Relaxed structures: Fm-3m NbN(100) on Pmmn CuTe(001)

5 cells of NbN(100) on 4 of CuTe(001), with [011] along [100]; the film is strained by +2.6% and +2.4% in the plane and −0.7% along its normal. The learned potential PET-MAD placed the film on the substrate, for up to three pairs of terminations. DFT then relaxed up to 6 Å on each side of the interface, with the rest of the substrate held and the rest of the film rigid, and the same atoms of each slab alone.

The strained slab of Fm-3m NbN(100) alone (30 N and 30 Nb atoms), relaxed in r2SCAN+rVV10:
60
Lattice="3.1949 0 0 0 15.9377 0 0 0 25.6" pbc="T T F"
N 1.649 5.277 7.15
N 1.515 11.65 7.246
N 1.767 14.841 7.161
N 1.738 2.062 7.323
N 1.59 8.415 7.327
Nb 0.276 0.455 7.527
Nb 0.018 3.754 7.53
Nb 0.084 6.81 7.536
Nb 0.135 13.311 7.502
Nb 2.952 10.086 7.56
Nb 1.492 14.658 9.434
Nb 1.58 1.872 9.534
Nb 1.657 5.057 9.452
Nb 1.575 11.425 9.476
N 3.135 0.308 9.596
N 0.027 3.473 9.618
N 0.074 6.659 9.581
Nb 1.704 8.251 9.584
N 0.038 9.848 9.645
N 3.137 13.059 9.571
N 1.624 2.068 11.721
N 1.662 5.258 11.661
N 1.651 8.453 11.747
N 1.641 11.663 11.675
N 1.591 14.82 11.652
Nb 0.021 0.491 11.798
Nb 0.078 3.728 11.83
Nb 0.057 6.867 11.77
Nb 0.067 10.128 11.848
Nb 3.174 13.292 11.823
N 0.008 0.128 13.899
Nb 1.605 1.722 13.899
N 0.008 3.316 13.899
Nb 1.605 4.91 13.899
N 0.008 6.503 13.899
Nb 1.605 8.097 13.899
N 0.008 9.691 13.899
Nb 1.605 11.285 13.899
N 0.008 12.878 13.899
Nb 1.605 14.472 13.899
N 1.611 1.732 16.05
N 1.611 4.919 16.05
N 1.611 8.107 16.05
N 1.611 11.294 16.05
N 1.611 14.482 16.05
Nb 0.013 0.135 16.205
Nb 0.013 3.323 16.205
Nb 0.013 6.51 16.205
Nb 0.013 9.698 16.205
Nb 0.013 12.885 16.205
Nb 1.609 1.728 18.122
Nb 1.609 4.916 18.122
Nb 1.609 8.103 18.122
Nb 1.609 11.291 18.122
Nb 1.609 14.478 18.122
N 0.016 0.137 18.386
N 0.016 3.324 18.386
N 0.016 6.512 18.386
N 0.016 9.699 18.386
N 0.016 12.887 18.386
